Relaxed structures: Cmcm Hf3AlN(021) on P-421m BaS3(001)

4 cells of Hf3AlN(021) on 3 of BaS3(001), with [100] along [100]; the film is strained by +4.2% and −1.8% in the plane and −1.1% along its normal. The learned potential PET-MAD placed the film on the substrate, for up to three pairs of terminations. DFT then relaxed up to 6 Å on each side of the interface, with the rest of the substrate held and the rest of the film rigid, and the same atoms of each slab alone.

The interface (24 Al, 30 Ba, 72 Hf, 24 N and 90 S atoms), relaxed in r2SCAN+rVV10:
240
Lattice="6.8689 0 0 0 20.6065 0 0 0 48" pbc="T T F"
S 5.651 2.229 6.671
S 1.2 4.654 6.684
S 5.651 9.098 6.671
S 1.2 11.523 6.684
S 5.651 15.967 6.671
S 1.2 18.392 6.684
S 6.857 3.438 7.848
S 6.857 10.306 7.848
S 6.857 17.175 7.848
Ba 6.864 0.014 8.539
Ba 3.431 3.442 8.537
Ba 6.864 6.883 8.539
Ba 3.431 10.311 8.537
Ba 6.864 13.752 8.539
Ba 3.431 17.18 8.537
S 3.437 0.001 9.408
S 3.437 6.87 9.408
S 3.437 13.739 9.408
S 2.197 1.24 10.51
S 4.675 5.627 10.506
S 2.197 8.108 10.51
S 4.675 12.496 10.506
S 2.197 14.977 10.51
S 4.675 19.365 10.506
S 5.623 2.189 10.773
S 1.236 4.675 10.769
S 5.623 9.058 10.773
S 1.236 11.544 10.769
S 5.623 15.927 10.773
S 1.236 18.413 10.769
S 6.867 3.432 11.887
S 6.867 10.301 11.887
S 6.867 17.169 11.887
Ba 0 0 12.748
Ba 3.434 3.434 12.748
Ba 0 6.869 12.748
Ba 3.434 10.303 12.748
Ba 0 13.738 12.748
Ba 3.434 17.172 12.748
S 3.434 0 13.611
S 3.434 6.869 13.611
S 3.434 13.738 13.611
S 2.204 1.231 14.734
S 4.665 5.638 14.734
S 2.204 8.1 14.734
S 4.665 12.507 14.734
S 2.204 14.969 14.734
S 4.665 19.376 14.734
S 5.638 2.204 14.925
S 1.231 4.665 14.925
S 5.638 9.072 14.925
S 1.231 11.534 14.925
S 5.638 15.941 14.925
S 1.231 18.403 14.925
S 0 3.434 16.048
S 0 10.303 16.048
S 0 17.172 16.048
Ba 0 0 16.911
Ba 3.434 3.434 16.911
Ba 0 6.869 16.911
Ba 3.434 10.303 16.911
Ba 0 13.738 16.911
Ba 3.434 17.172 16.911
S 3.434 0 17.775
S 3.434 6.869 17.775
S 3.434 13.738 17.775
S 2.204 1.231 18.898
S 4.665 5.638 18.898
S 2.204 8.1 18.898
S 4.665 12.507 18.898
S 2.204 14.969 18.898
S 4.665 19.376 18.898
S 5.638 2.204 19.089
S 1.231 4.665 19.089
S 5.638 9.072 19.089
S 1.231 11.534 19.089
S 5.638 15.941 19.089
S 1.231 18.403 19.089
S 0 3.434 20.212
S 0 10.303 20.212
S 0 17.172 20.212
Ba 0 0 21.075
Ba 3.434 3.434 21.075
Ba 0 6.869 21.075
Ba 3.434 10.303 21.075
Ba 0 13.738 21.075
Ba 3.434 17.172 21.075
S 3.417 0.017 21.834
S 3.544 6.815 21.909
S 3.403 13.713 22.029
S 2.17 1.252 22.942
S 4.66 19.372 22.95
S 2.295 8.102 22.982
S 4.715 5.614 23.113
S 2.159 14.957 23.138
S 1.159 18.423 23.143
S 4.628 12.465 23.154
S 5.642 2.213 23.321
S 1.374 4.557 23.312
S 5.535 15.932 23.292
S 5.583 9.07 23.389
S 1.245 11.492 23.391
S 6.799 17.216 24.315
S 0.054 3.408 24.433
S 6.86 10.279 24.505
Ba 0.251 6.873 24.984
Ba 6.855 20.549 25.18
Ba 3.272 17.399 25.262
Ba 6.816 13.724 25.373
Ba 3.381 2.983 25.528
Ba 3.286 10.054 25.452
S 3.716 20.453 25.637
S 2.745 12.634 27.017
S 2.355 0.396 27.128
S 2.777 5.683 27.21
S 6.089 5.622 27.355
S 1.212 15.835 27.394
S 4.532 15.75 27.399
S 1.143 8.422 27.51
S 6.271 18.551 27.573
N 6.273 12.95 27.934
N 4.477 2.66 28.22
N 1.008 2.664 28.321
Hf 1.064 4.618 28.762
Hf 4.421 4.617 28.847
Hf 4.59 12.133 28.826
Hf 6.269 14.793 28.876
Hf 1.039 12.214 28.973
Hf 2.844 14.661 29.014
Al 4.603 9.447 29.127
Al 2.813 19.727 29.103
Hf 2.772 1.977 29.23
Hf 6.167 2.111 29.289
Hf 2.758 7.322 29.308
Hf 6.222 7.251 29.33
Hf 1.099 17.5 29.326
Hf 4.528 17.491 29.318
Al 6.204 19.9 29.301
Al 0.93 9.548 29.378
N 2.859 12.48 29.915
N 1.056 6.237 30.309
N 4.486 6.234 30.341
N 6.246 16.512 30.329
N 2.811 16.483 30.359
Hf 2.843 10.454 31.188
Hf 6.171 10.322 31.339
Hf 1.11 20.544 31.325
Hf 4.452 20.55 31.322
Hf 2.749 5.138 31.369
Hf 6.224 5.093 31.368
Al 6.206 13.126 31.405
Hf 1.057 15.439 31.442
Hf 4.553 15.466 31.45
Al 1.071 2.847 31.539
Al 4.467 2.854 31.536
Al 2.819 13.234 31.592
Hf 1.069 7.803 31.956
Hf 4.49 7.771 31.968
Hf 2.787 18.012 32.002
Hf 6.227 18.055 31.992
N 1.1 9.911 32.72
N 4.459 9.906 32.732
N 6.216 20.185 32.739
N 2.785 20.172 32.754
Hf 2.783 1.706 33.451
Hf 6.217 1.706 33.451
Hf 1.066 12.009 33.451
Hf 4.5 12.009 33.451
Al 2.783 6.575 33.895
Al 6.217 6.575 33.895
Al 1.065 16.879 33.895
Al 4.5 16.879 33.895
Hf 1.066 4.341 34.101
Hf 4.5 4.341 34.101
Hf 2.783 14.645 34.101
Hf 6.218 14.645 34.101
Hf 2.783 9.459 34.154
Hf 6.218 9.459 34.154
Hf 1.066 19.762 34.154
Hf 4.5 19.762 34.154
N 2.783 3.235 35.09
N 6.218 3.235 35.09
N 1.066 13.538 35.09
N 4.5 13.538 35.09
Hf 1.066 7.313 36.023
Hf 4.501 7.313 36.023
Hf 2.783 17.617 36.023
Hf 6.218 17.617 36.023
Hf 1.066 2.128 36.079
Hf 4.501 2.128 36.079
Hf 2.784 12.431 36.079
Hf 6.218 12.431 36.079
Al 1.066 10.197 36.283
Al 4.5 10.197 36.283
Al 2.783 20.5 36.283
Al 6.217 20.5 36.283
Hf 2.784 4.761 36.734
Hf 6.219 4.761 36.734
Hf 1.067 15.065 36.734
Hf 4.501 15.065 36.734
N 2.783 6.877 37.466
N 6.218 6.877 37.466
N 1.066 17.18 37.466
N 4.5 17.18 37.466
Hf 2.784 9.001 38.172
Hf 6.218 9.001 38.172
Hf 1.067 19.304 38.172
Hf 4.501 19.304 38.172
Al 1.064 3.578 38.63
Al 4.499 3.578 38.63
Al 2.781 13.882 38.63
Al 6.216 13.882 38.63
Hf 2.778 1.337 38.736
Hf 6.212 1.337 38.736
Hf 1.061 11.64 38.736
Hf 4.495 11.64 38.736
Hf 1.066 6.454 38.911
Hf 4.501 6.454 38.911
Hf 2.783 16.758 38.911
Hf 6.218 16.758 38.911
N 1.063 0.269 39.74
N 4.497 0.269 39.74
N 2.78 10.572 39.74
N 6.215 10.572 39.74
Hf 2.78 4.265 40.735
Hf 6.214 4.265 40.735
Hf 1.063 14.569 40.735
Hf 4.497 14.569 40.735
Hf 1.066 9.503 40.766
Hf 4.5 9.503 40.766
Hf 2.783 19.806 40.766
Hf 6.218 19.806 40.766
Al 2.785 7.221 41.136
Al 6.22 7.221 41.136
Al 1.068 17.524 41.136
Al 4.503 17.524 41.136
Hf 1.062 1.782 41.311
Hf 4.497 1.782 41.311
Hf 2.78 12.085 41.311
Hf 6.214 12.085 41.311

The strained slab of Cmcm Hf3AlN(021) alone (24 Al, 72 Hf and 24 N atoms), relaxed in r2SCAN+rVV10:
120
Lattice="6.8689 0 0 0 20.6065 0 0 0 26.88" pbc="T T F"
N 1.058 2.841 6.946
N 4.493 2.841 6.946
N 2.776 13.145 6.946
N 6.21 13.145 6.946
Hf 1.058 4.79 7.459
Hf 4.493 4.79 7.459
Hf 2.776 15.093 7.459
Hf 6.21 15.093 7.459
Al 1.058 9.53 7.675
Al 4.493 9.53 7.675
Al 2.775 19.833 7.675
Al 6.21 19.834 7.675
Hf 2.776 2.184 7.872
Hf 6.21 2.184 7.872
Hf 1.058 12.487 7.872
Hf 4.493 12.487 7.872
Hf 2.776 7.348 8.16
Hf 6.21 7.348 8.16
Hf 1.058 17.651 8.16
Hf 4.493 17.651 8.16
N 1.058 6.262 9.077
N 4.493 6.262 9.077
N 2.776 16.565 9.077
N 6.21 16.565 9.077
Hf 2.776 10.245 9.889
Hf 6.21 10.245 9.889
Hf 1.058 20.548 9.889
Hf 4.493 20.548 9.889
Hf 2.776 5.087 10.044
Hf 6.21 5.087 10.044
Hf 1.058 15.391 10.044
Hf 4.493 15.391 10.044
Al 1.058 2.852 10.173
Al 4.493 2.851 10.173
Al 2.776 13.155 10.173
Al 6.21 13.155 10.173
Hf 1.058 7.751 10.709
Hf 4.493 7.751 10.709
Hf 2.776 18.054 10.709
Hf 6.21 18.054 10.709
N 1.058 9.894 11.347
N 4.493 9.894 11.347
N 2.776 20.197 11.347
N 6.21 20.197 11.347
Hf 2.776 1.696 12.103
Hf 6.21 1.696 12.103
Hf 1.058 11.999 12.103
Hf 4.493 11.999 12.103
Al 2.775 6.565 12.547
Al 6.21 6.565 12.547
Al 1.058 16.869 12.547
Al 4.492 16.869 12.547
Hf 1.059 4.331 12.753
Hf 4.493 4.331 12.753
Hf 2.776 9.449 12.806
Hf 6.21 9.449 12.806
Hf 2.776 14.634 12.753
Hf 6.21 14.634 12.753
Hf 1.059 19.752 12.806
Hf 4.493 19.752 12.806
N 2.776 3.224 13.742
N 6.21 3.224 13.742
N 1.059 13.528 13.742
N 4.493 13.528 13.742
Hf 1.059 2.118 14.73
Hf 4.494 2.118 14.73
Hf 1.059 7.303 14.675
Hf 4.493 7.303 14.675
Hf 2.776 12.421 14.73
Hf 6.211 12.421 14.73
Hf 2.776 17.607 14.675
Hf 6.211 17.607 14.675
Al 1.058 10.187 14.935
Al 4.493 10.187 14.935
Al 2.776 20.49 14.935
Al 6.21 20.49 14.935
Hf 2.777 4.751 15.385
Hf 6.211 4.751 15.385
Hf 1.06 15.055 15.385
Hf 4.494 15.055 15.385
N 2.776 6.867 16.117
N 6.21 6.867 16.117
N 1.059 17.17 16.117
N 4.493 17.17 16.117
Hf 2.777 8.99 16.823
Hf 6.211 8.99 16.823
Hf 1.06 19.294 16.823
Hf 4.494 19.294 16.823
Al 1.057 3.568 17.282
Al 4.491 3.568 17.282
Al 2.774 13.871 17.282
Al 6.208 13.871 17.282
Hf 2.771 1.327 17.388
Hf 6.205 1.327 17.388
Hf 1.054 11.63 17.388
Hf 4.488 11.63 17.388
Hf 1.059 6.444 17.563
Hf 4.493 6.444 17.563
Hf 2.776 16.748 17.563
Hf 6.21 16.748 17.563
N 1.056 0.259 18.391
N 4.49 0.259 18.391
N 2.773 10.562 18.391
N 6.207 10.562 18.391
Hf 2.773 4.255 19.387
Hf 6.207 4.255 19.387
Hf 1.059 9.493 19.417
Hf 4.493 9.493 19.417
Hf 1.055 14.559 19.387
Hf 4.49 14.559 19.387
Hf 2.776 19.796 19.417
Hf 6.21 19.796 19.417
Al 2.778 7.211 19.787
Al 6.212 7.211 19.787
Al 1.061 17.514 19.787
Al 4.495 17.514 19.787
Hf 1.055 1.772 19.963
Hf 4.489 1.772 19.963
Hf 2.772 12.075 19.963
Hf 6.207 12.075 19.963
